Relaxed surfaces of TiCu2P (I41/amd)

Miller indices refer to the conventional cell with roughly a = 3.5 Å, c = 33.5 Å. A slab's termination, or an adsorbate's site, needn't be the most stable one. Unless it was free, the lattice is the bulk crystal's, which may come from another functional.

A (001) slab (8 Cu, 4 P and 4 Ti atoms), relaxed in RPBE with the first 8 atoms held:
16
Lattice="3.5553 0 0 0 3.5553 0 0 0 29.9539" pbc="T T F"
Cu 0 0.889 6.227
Cu 1.778 2.666 6.155
Cu 1.778 0.889 8.085
Cu 0 2.666 8.082
P 1.778 2.666 9.784
Ti 0 0.889 10.4
Ti 1.778 2.666 12.29
P 0 0.889 12.906
Cu 1.778 0.889 14.551
Cu 0 2.666 14.64
Cu 1.778 2.666 16.507
Cu 0 0.889 16.596
P 1.778 0.889 18.256
Ti 0 2.666 18.837
Ti 1.778 0.889 20.783
P 0 2.666 21.318

A (001) slab with Cl added as an adsorbate (1 Cl, 32 Cu, 16 P and 16 Ti atoms), relaxed in RPBE with the first 32 atoms held:
65
Lattice="7.1105 0 0 0 7.1105 0 0 0 29.9539" pbc="T T F"
P 0 2.666 6.143
P 3.555 2.666 6.143
P 0 6.222 6.143
P 3.555 6.222 6.143
Ti 1.778 0.889 6.68
Ti 5.333 0.889 6.68
Ti 1.778 4.444 6.68
Ti 5.333 4.444 6.68
Ti 0 2.666 8.623
Ti 3.555 2.666 8.623
Ti 0 6.222 8.623
Ti 3.555 6.222 8.623
P 1.778 0.889 9.203
P 5.333 0.889 9.203
P 1.778 4.444 9.203
P 5.333 4.444 9.203
Cu 0 0.889 10.864
Cu 3.555 0.889 10.864
Cu 0 4.444 10.864
Cu 3.555 4.444 10.864
Cu 1.778 2.666 10.952
Cu 5.333 2.666 10.952
Cu 1.778 6.222 10.952
Cu 5.333 6.222 10.952
Cu 0 2.666 12.818
Cu 3.555 2.666 12.818
Cu 0 6.222 12.818
Cu 3.555 6.222 12.818
Cu 1.778 0.889 12.906
Cu 5.333 0.889 12.906
Cu 1.778 4.444 12.906
Cu 5.333 4.444 12.906
P 3.556 0.889 14.551
P 7.11 0.889 14.551
P 3.557 4.444 14.556
P 7.108 4.444 14.556
Ti 1.778 2.667 15.164
Ti 5.333 2.666 15.175
Ti 1.778 6.221 15.164
Ti 5.333 6.222 15.175
Ti -0.001 0.889 17.055
Ti 3.556 0.889 17.055
Ti 0.005 4.444 17.057
Ti 3.551 4.444 17.057
P 1.778 2.669 17.666
P 5.333 2.662 17.679
P 1.778 6.219 17.666
P 5.333 6.227 17.679
Cu 1.778 0.889 19.346
Cu 5.333 4.444 19.337
Cu 5.333 0.889 19.405
Cu 0.012 2.649 19.367
Cu 3.544 2.649 19.367
Cu 1.778 4.444 19.398
Cu 0.012 6.239 19.367
Cu 3.544 6.239 19.367
Cu 3.574 4.444 21.194
Cu 7.092 4.444 21.194
Cu 3.579 0.889 21.266
Cu 7.087 0.889 21.266
Cu 1.778 2.707 21.326
Cu 5.333 2.69 21.264
Cu 1.778 6.182 21.326
Cu 5.333 6.198 21.264
Cl 1.778 0.889 23.06

A (001) slab with Cl added as an adsorbate (1 Cl, 32 Cu, 16 P and 16 Ti atoms), relaxed in RPBE with the first 32 atoms held:
65
Lattice="7.1105 0 0 0 7.1105 0 0 0 29.9539" pbc="T T F"
P 0 2.666 6.143
P 3.555 2.666 6.143
P 0 6.222 6.143
P 3.555 6.222 6.143
Ti 1.778 0.889 6.68
Ti 5.333 0.889 6.68
Ti 1.778 4.444 6.68
Ti 5.333 4.444 6.68
Ti 0 2.666 8.623
Ti 3.555 2.666 8.623
Ti 0 6.222 8.623
Ti 3.555 6.222 8.623
P 1.778 0.889 9.203
P 5.333 0.889 9.203
P 1.778 4.444 9.203
P 5.333 4.444 9.203
Cu 0 0.889 10.864
Cu 3.555 0.889 10.864
Cu 0 4.444 10.864
Cu 3.555 4.444 10.864
Cu 1.778 2.666 10.952
Cu 5.333 2.666 10.952
Cu 1.778 6.222 10.952
Cu 5.333 6.222 10.952
Cu 0 2.666 12.818
Cu 3.555 2.666 12.818
Cu 0 6.222 12.818
Cu 3.555 6.222 12.818
Cu 1.778 0.889 12.906
Cu 5.333 0.889 12.906
Cu 1.778 4.444 12.906
Cu 5.333 4.444 12.906
P 3.555 0.887 14.554
P 7.109 0.888 14.552
P 3.555 4.445 14.558
P 7.108 4.444 14.555
Ti 1.776 2.666 15.16
Ti 5.33 2.667 15.172
Ti 1.777 6.22 15.172
Ti 5.331 6.221 15.175
Ti 0.002 0.892 17.053
Ti 3.555 0.893 17.055
Ti 0.002 4.445 17.056
Ti 3.548 4.437 17.058
P 1.771 2.661 17.657
P 5.33 2.664 17.679
P 1.773 6.22 17.679
P 5.336 6.226 17.674
Cu 5.338 4.439 19.347
Cu 3.548 6.23 19.349
Cu 1.766 0.897 19.373
Cu 5.357 0.893 19.377
Cu 0.006 2.657 19.376
Cu 3.533 2.659 19.378
Cu 1.769 4.425 19.375
Cu 0.002 6.247 19.379
Cu 3.581 0.868 21.193
Cu 3.564 4.456 21.195
Cu 7.088 4.474 21.192
Cu 7.073 0.851 21.316
Cu 5.302 2.687 21.256
Cu 1.796 6.193 21.257
Cu 5.307 6.198 21.279
Cu 1.807 2.698 21.388
Cl 0.845 1.749 23.267

A (001) slab with Cl added as an adsorbate (1 Cl, 32 Cu, 16 P and 16 Ti atoms), relaxed in RPBE with the first 32 atoms held:
65
Lattice="7.1105 0 0 0 7.1105 0 0 0 29.9539" pbc="T T F"
P 0 2.666 6.143
P 3.555 2.666 6.143
P 0 6.222 6.143
P 3.555 6.222 6.143
Ti 1.778 0.889 6.68
Ti 5.333 0.889 6.68
Ti 1.778 4.444 6.68
Ti 5.333 4.444 6.68
Ti 0 2.666 8.623
Ti 3.555 2.666 8.623
Ti 0 6.222 8.623
Ti 3.555 6.222 8.623
P 1.778 0.889 9.203
P 5.333 0.889 9.203
P 1.778 4.444 9.203
P 5.333 4.444 9.203
Cu 0 0.889 10.864
Cu 3.555 0.889 10.864
Cu 0 4.444 10.864
Cu 3.555 4.444 10.864
Cu 1.778 2.666 10.952
Cu 5.333 2.666 10.952
Cu 1.778 6.222 10.952
Cu 5.333 6.222 10.952
Cu 0 2.666 12.818
Cu 3.555 2.666 12.818
Cu 0 6.222 12.818
Cu 3.555 6.222 12.818
Cu 1.778 0.889 12.906
Cu 5.333 0.889 12.906
Cu 1.778 4.444 12.906
Cu 5.333 4.444 12.906
P 0 0.889 14.548
P 3.555 0.889 14.555
P 0 4.444 14.557
P 3.555 4.444 14.563
Ti 1.779 2.667 15.169
Ti 5.332 2.667 15.169
Ti 1.779 6.221 15.169
Ti 5.332 6.221 15.169
Ti 0 0.889 17.046
Ti 3.555 0.889 17.056
Ti 0 4.444 17.058
Ti 3.555 4.444 17.067
P 1.773 2.662 17.67
P 5.337 2.662 17.67
P 1.773 6.226 17.67
P 5.337 6.226 17.67
Cu 1.761 0.889 19.364
Cu 5.349 0.889 19.364
Cu 0 2.651 19.366
Cu 3.555 2.661 19.372
Cu 1.773 4.444 19.37
Cu 5.337 4.444 19.37
Cu 0 6.237 19.366
Cu 3.555 6.228 19.372
Cu 3.555 0.889 21.189
Cu 0 4.444 21.188
Cu 3.555 4.444 21.217
Cu 0 0.889 21.286
Cu 1.794 2.683 21.293
Cu 5.317 2.683 21.293
Cu 1.794 6.205 21.293
Cu 5.317 6.205 21.293
Cl 0 0.889 23.485

A (116) slab (32 Cu, 16 P and 16 Ti atoms), relaxed in RPBE:
64
Lattice="5.0279 0 0 0 18.5017 0 0 0 22.8598" pbc="T T F"
P 3.147 7.871 7.357
P 1.881 17.122 7.357
Cu 1.901 5.784 7.721
Cu 3.127 15.034 7.721
Cu 4.388 5.813 7.778
Ti 0.632 8.3 7.843
Cu 0.64 15.064 7.778
Ti 4.396 17.551 7.843
Cu 0.62 3.536 8.037
Cu 4.408 12.787 8.037
Cu 3.121 3.516 8.153
Cu 1.907 12.767 8.153
P 4.388 1.471 8.421
P 0.64 10.722 8.421
Ti 1.876 0.828 8.511
Ti 3.151 10.079 8.511
P 0.627 6.809 9.728
P 4.401 16.06 9.728
Ti 3.136 7.36 9.937
Ti 1.891 16.611 9.937
Cu 1.882 4.72 10.029
Cu 3.146 13.971 10.029
Cu 4.381 4.776 10.098
Cu 0.647 14.027 10.098
Cu 0.61 2.519 10.427
Cu 4.418 11.769 10.427
Cu 3.149 2.425 10.469
Cu 1.879 11.676 10.469
Ti 0.619 9.142 10.683
Ti 4.408 18.393 10.683
P 1.888 0.418 10.928
P 3.14 9.668 10.928
P 3.14 5.787 11.931
P 1.888 15.038 11.931
Ti 0.619 6.313 12.177
Ti 4.408 15.564 12.177
Cu 4.418 3.686 12.433
Cu 1.879 3.78 12.391
Cu 0.61 12.937 12.433
Cu 3.149 13.031 12.391
Cu 0.647 1.429 12.762
Cu 3.146 1.485 12.831
Cu 1.882 10.736 12.831
Cu 4.381 10.679 12.762
Ti 3.136 8.095 12.923
Ti 1.891 17.346 12.923
P 0.627 8.647 13.132
P 4.401 17.897 13.132
Ti 3.151 5.377 14.349
Ti 1.876 14.628 14.349
P 0.64 4.733 14.439
P 4.388 13.984 14.439
Cu 1.907 2.688 14.707
Cu 3.121 11.939 14.707
Cu 4.408 2.668 14.823
Cu 0.62 11.919 14.823
Ti 0.632 7.156 15.017
Ti 4.396 16.406 15.017
Cu 0.64 0.391 15.082
Cu 3.127 0.421 15.139
Cu 4.388 9.642 15.082
Cu 1.901 9.672 15.139
P 3.147 7.584 15.503
P 1.881 16.835 15.503

A (116) slab with Cl added as an adsorbate (1 Cl, 64 Cu, 32 P and 32 Ti atoms), relaxed in RPBE with the first 64 atoms held:
129
Lattice="10.0558 0 0 0 18.5017 0 0 0 22.8598" pbc="T T F"
P 3.147 7.871 6.107
P 8.175 7.871 6.107
P 1.881 17.122 6.107
P 6.909 17.122 6.107
Cu 1.901 5.784 6.471
Cu 4.388 5.813 6.528
Cu 6.929 5.784 6.471
Cu 9.416 5.813 6.528
Cu 3.127 15.034 6.471
Cu 8.155 15.034 6.471
Cu 0.64 15.064 6.528
Cu 5.668 15.064 6.528
Ti 0.632 8.3 6.593
Ti 5.659 8.3 6.593
Ti 4.396 17.551 6.593
Ti 9.424 17.551 6.593
Cu 0.62 3.536 6.787
Cu 5.648 3.536 6.787
Cu 4.408 12.787 6.787
Cu 9.436 12.787 6.787
Cu 3.121 3.516 6.903
Cu 8.149 3.516 6.903
Cu 1.907 12.767 6.903
Cu 6.935 12.767 6.903
P 4.388 1.471 7.171
P 9.416 1.471 7.171
P 0.64 10.722 7.171
P 5.668 10.722 7.171
Ti 1.876 0.828 7.261
Ti 6.904 0.828 7.261
Ti 3.151 10.079 7.261
Ti 8.179 10.079 7.261
P 0.627 6.809 8.478
P 5.655 6.809 8.478
P 4.401 16.06 8.478
P 9.429 16.06 8.478
Ti 3.136 7.36 8.687
Ti 8.164 7.36 8.687
Ti 1.891 16.611 8.687
Ti 6.919 16.611 8.687
Cu 1.882 4.72 8.779
Cu 6.91 4.72 8.779
Cu 4.381 4.776 8.848
Cu 9.409 4.776 8.848
Cu 0.647 14.027 8.848
Cu 3.146 13.971 8.779
Cu 5.675 14.027 8.848
Cu 8.174 13.971 8.779
Cu 3.149 2.425 9.219
Cu 8.177 2.425 9.219
Cu 0.61 2.519 9.177
Cu 5.638 2.519 9.177
Cu 1.879 11.676 9.219
Cu 6.907 11.676 9.219
Cu 4.418 11.769 9.177
Cu 9.446 11.769 9.177
Ti 0.619 9.142 9.433
Ti 5.647 9.142 9.433
Ti 4.408 18.393 9.433
Ti 9.436 18.393 9.433
P 1.888 0.418 9.678
P 6.916 0.418 9.678
P 3.14 9.668 9.678
P 8.168 9.668 9.678
P 3.139 5.768 10.721
P 8.163 5.801 10.659
P 1.888 15.024 10.675
P 6.918 15.03 10.676
Ti 0.629 6.316 10.922
Ti 5.634 6.319 10.923
Ti 4.41 15.545 10.923
Ti 9.438 15.553 10.925
Cu 6.906 3.786 11.121
Cu 3.151 13.021 11.139
Cu 8.179 13.024 11.14
Cu 4.41 3.686 11.23
Cu 9.436 3.687 11.157
Cu 1.882 3.778 11.196
Cu 0.612 12.927 11.181
Cu 5.64 12.928 11.182
Cu 0.649 1.427 11.531
Cu 5.655 1.429 11.526
Cu 4.379 10.675 11.511
Cu 9.407 10.677 11.512
Cu 3.141 1.482 11.59
Cu 8.162 1.476 11.565
Cu 1.881 10.732 11.58
Cu 6.909 10.732 11.581
Ti 3.133 8.096 11.672
Ti 8.161 8.101 11.668
Ti 1.891 17.329 11.665
Ti 6.919 17.335 11.665
P 0.627 8.647 11.88
P 5.651 8.648 11.881
P 4.401 17.875 11.872
P 9.428 17.888 11.879
P 0.582 4.747 13.099
P 5.709 4.75 13.121
Ti 8.172 5.397 13.068
Ti 1.877 14.603 13.093
Ti 6.907 14.616 13.094
Ti 3.154 5.327 13.238
P 4.391 13.965 13.181
P 9.416 13.97 13.184
Cu 6.924 2.686 13.436
Cu 1.864 2.626 13.51
Cu 9.408 2.666 13.541
Cu 3.119 11.93 13.457
Cu 8.147 11.932 13.458
Cu 4.424 2.601 13.63
Cu 0.619 11.912 13.577
Cu 5.647 11.912 13.577
Cu 3.137 0.328 13.847
Cu 0.641 0.363 13.839
Cu 5.681 0.362 13.83
Ti 0.629 7.154 13.757
Ti 5.66 7.156 13.761
Cu 4.39 9.639 13.832
Cu 9.417 9.64 13.833
Ti 4.411 16.381 13.757
Ti 9.426 16.389 13.759
Cu 8.163 0.41 13.866
Cu 1.899 9.669 13.89
Cu 6.929 9.671 13.893
P 3.145 7.595 14.244
P 8.174 7.586 14.248
P 1.881 16.798 14.248
P 6.916 16.824 14.246
Cl 3.105 3.885 15.284

A (116) slab with Cl added as an adsorbate (1 Cl, 64 Cu, 32 P and 32 Ti atoms), relaxed in RPBE with the first 64 atoms held:
129
Lattice="10.0558 0 0 0 18.5017 0 0 0 22.8598" pbc="T T F"
P 3.147 7.871 6.107
P 8.175 7.871 6.107
P 1.881 17.122 6.107
P 6.909 17.122 6.107
Cu 1.901 5.784 6.471
Cu 4.388 5.813 6.528
Cu 6.929 5.784 6.471
Cu 9.416 5.813 6.528
Cu 3.127 15.034 6.471
Cu 8.155 15.034 6.471
Cu 0.64 15.064 6.528
Cu 5.668 15.064 6.528
Ti 0.632 8.3 6.593
Ti 5.659 8.3 6.593
Ti 4.396 17.551 6.593
Ti 9.424 17.551 6.593
Cu 0.62 3.536 6.787
Cu 5.648 3.536 6.787
Cu 4.408 12.787 6.787
Cu 9.436 12.787 6.787
Cu 3.121 3.516 6.903
Cu 8.149 3.516 6.903
Cu 1.907 12.767 6.903
Cu 6.935 12.767 6.903
P 4.388 1.471 7.171
P 9.416 1.471 7.171
P 0.64 10.722 7.171
P 5.668 10.722 7.171
Ti 1.876 0.828 7.261
Ti 6.904 0.828 7.261
Ti 3.151 10.079 7.261
Ti 8.179 10.079 7.261
P 0.627 6.809 8.478
P 5.655 6.809 8.478
P 4.401 16.06 8.478
P 9.429 16.06 8.478
Ti 3.136 7.36 8.687
Ti 8.164 7.36 8.687
Ti 1.891 16.611 8.687
Ti 6.919 16.611 8.687
Cu 1.882 4.72 8.779
Cu 6.91 4.72 8.779
Cu 4.381 4.776 8.848
Cu 9.409 4.776 8.848
Cu 0.647 14.027 8.848
Cu 3.146 13.971 8.779
Cu 5.675 14.027 8.848
Cu 8.174 13.971 8.779
Cu 3.149 2.425 9.219
Cu 8.177 2.425 9.219
Cu 0.61 2.519 9.177
Cu 5.638 2.519 9.177
Cu 1.879 11.676 9.219
Cu 6.907 11.676 9.219
Cu 4.418 11.769 9.177
Cu 9.446 11.769 9.177
Ti 0.619 9.142 9.433
Ti 5.647 9.142 9.433
Ti 4.408 18.393 9.433
Ti 9.436 18.393 9.433
P 1.888 0.418 9.678
P 6.916 0.418 9.678
P 3.14 9.668 9.678
P 8.168 9.668 9.678
P 3.138 5.786 10.678
P 8.17 5.784 10.678
P 1.888 15.034 10.68
P 6.917 15.038 10.679
Ti 0.617 6.318 10.94
Ti 5.648 6.312 10.914
Ti 4.409 15.56 10.928
Ti 9.438 15.56 10.927
Cu 1.877 3.786 11.147
Cu 6.903 3.783 11.143
Cu 3.149 13.029 11.144
Cu 8.179 13.026 11.144
Cu 4.414 3.687 11.18
Cu 9.44 3.689 11.183
Cu 0.612 12.927 11.184
Cu 5.639 12.939 11.176
Cu 0.645 1.433 11.511
Cu 5.672 1.43 11.51
Cu 4.382 10.68 11.51
Cu 9.418 10.659 11.511
Cu 3.142 1.487 11.584
Cu 8.172 1.485 11.582
Cu 1.88 10.721 11.568
Cu 6.911 10.741 11.574
Ti 3.137 8.087 11.667
Ti 8.168 8.086 11.668
Ti 1.89 17.345 11.672
Ti 6.919 17.347 11.672
P 5.658 8.649 11.87
P 4.4 17.896 11.881
P 9.429 17.896 11.881
P 0.626 8.589 11.96
Ti 3.163 5.396 13.097
Ti 8.171 5.396 13.097
Ti 1.874 14.625 13.1
Ti 6.903 14.626 13.098
P 5.668 4.732 13.182
P 0.639 4.764 13.186
P 4.386 13.982 13.187
P 9.412 13.983 13.185
Cu 1.902 2.692 13.456
Cu 6.933 2.686 13.453
Cu 3.119 11.924 13.45
Cu 8.16 11.925 13.46
Cu 4.406 2.671 13.567
Cu 9.438 2.675 13.56
Cu 0.623 11.905 13.563
Cu 5.651 11.928 13.563
Cu 0.638 0.392 13.827
Cu 5.666 0.392 13.829
Ti 5.662 7.154 13.751
Cu 1.904 9.631 13.844
Cu 9.423 9.606 13.817
Cu 4.396 9.655 13.829
Ti 4.395 16.405 13.767
Ti 9.421 16.405 13.768
Cu 3.126 0.423 13.889
Cu 8.155 0.422 13.886
Cu 6.932 9.682 13.873
Ti 0.636 7.077 14.153
P 3.215 7.601 14.229
P 8.107 7.604 14.227
P 1.879 16.835 14.249
P 6.907 16.836 14.249
Cl 0.639 6.636 16.381

A (116) slab with Cl added as an adsorbate (1 Cl, 64 Cu, 32 P and 32 Ti atoms), relaxed in RPBE with the first 64 atoms held:
129
Lattice="10.0558 0 0 0 18.5017 0 0 0 22.8598" pbc="T T F"
P 3.147 7.871 6.107
P 8.175 7.871 6.107
P 1.881 17.122 6.107
P 6.909 17.122 6.107
Cu 1.901 5.784 6.471
Cu 4.388 5.813 6.528
Cu 6.929 5.784 6.471
Cu 9.416 5.813 6.528
Cu 3.127 15.034 6.471
Cu 8.155 15.034 6.471
Cu 0.64 15.064 6.528
Cu 5.668 15.064 6.528
Ti 0.632 8.3 6.593
Ti 5.659 8.3 6.593
Ti 4.396 17.551 6.593
Ti 9.424 17.551 6.593
Cu 0.62 3.536 6.787
Cu 5.648 3.536 6.787
Cu 4.408 12.787 6.787
Cu 9.436 12.787 6.787
Cu 3.121 3.516 6.903
Cu 8.149 3.516 6.903
Cu 1.907 12.767 6.903
Cu 6.935 12.767 6.903
P 4.388 1.471 7.171
P 9.416 1.471 7.171
P 0.64 10.722 7.171
P 5.668 10.722 7.171
Ti 1.876 0.828 7.261
Ti 6.904 0.828 7.261
Ti 3.151 10.079 7.261
Ti 8.179 10.079 7.261
P 0.627 6.809 8.478
P 5.655 6.809 8.478
P 4.401 16.06 8.478
P 9.429 16.06 8.478
Ti 3.136 7.36 8.687
Ti 8.164 7.36 8.687
Ti 1.891 16.611 8.687
Ti 6.919 16.611 8.687
Cu 1.882 4.72 8.779
Cu 6.91 4.72 8.779
Cu 4.381 4.776 8.848
Cu 9.409 4.776 8.848
Cu 0.647 14.027 8.848
Cu 3.146 13.971 8.779
Cu 5.675 14.027 8.848
Cu 8.174 13.971 8.779
Cu 3.149 2.425 9.219
Cu 8.177 2.425 9.219
Cu 0.61 2.519 9.177
Cu 5.638 2.519 9.177
Cu 1.879 11.676 9.219
Cu 6.907 11.676 9.219
Cu 4.418 11.769 9.177
Cu 9.446 11.769 9.177
Ti 0.619 9.142 9.433
Ti 5.647 9.142 9.433
Ti 4.408 18.393 9.433
Ti 9.436 18.393 9.433
P 1.888 0.418 9.678
P 6.916 0.418 9.678
P 3.14 9.668 9.678
P 8.168 9.668 9.678
P 3.142 5.79 10.678
P 8.168 5.791 10.679
P 1.885 15.037 10.68
P 6.924 15.039 10.679
Ti 0.622 6.314 10.927
Ti 5.648 6.31 10.926
Ti 4.41 15.556 10.92
Ti 9.438 15.565 10.942
Cu 9.441 3.696 11.141
Cu 1.876 3.788 11.142
Cu 6.902 3.784 11.137
Cu 3.15 13.021 11.131
Cu 8.181 13.027 11.137
Cu 4.414 3.685 11.184
Cu 0.611 12.929 11.178
Cu 5.641 12.925 11.178
Cu 0.637 1.422 11.526
Cu 5.671 1.428 11.505
Cu 4.382 10.671 11.512
Cu 9.41 10.68 11.514
Cu 3.145 1.49 11.573
Cu 8.175 1.483 11.588
Cu 1.881 10.731 11.582
Cu 6.914 10.731 11.584
Ti 3.139 8.098 11.675
Ti 8.169 8.096 11.677
Ti 1.887 17.345 11.69
Ti 6.927 17.344 11.69
P 0.631 8.648 11.882
P 5.66 8.643 11.881
P 4.402 17.894 11.87
P 9.426 17.886 11.926
Ti 3.162 5.385 13.096
Ti 8.185 5.386 13.097
Ti 1.88 14.586 13.086
Ti 6.904 14.587 13.086
P 5.673 4.734 13.186
P 0.664 4.763 13.191
P 4.392 13.941 13.159
P 9.42 13.999 13.21
Cu 1.922 2.697 13.449
Cu 6.935 2.702 13.455
Cu 9.436 2.762 13.495
Cu 3.121 11.926 13.453
Cu 8.156 11.939 13.457
Cu 4.416 2.656 13.562
Cu 0.621 11.922 13.579
Cu 5.655 11.905 13.575
Ti 4.404 16.355 13.724
Cu 0.694 0.441 13.847
Cu 5.67 0.369 13.821
Ti 0.641 7.171 13.775
Ti 5.673 7.158 13.768
Cu 4.398 9.636 13.833
Cu 9.426 9.647 13.837
Cu 3.157 0.393 13.871
Cu 8.127 0.471 13.885
Cu 1.909 9.679 13.897
Cu 6.938 9.676 13.901
Ti 9.429 16.429 13.88
P 1.967 16.763 14.21
P 6.836 16.758 14.215
P 3.157 7.59 14.253
P 8.182 7.591 14.257
Cl 9.437 18.225 15.764
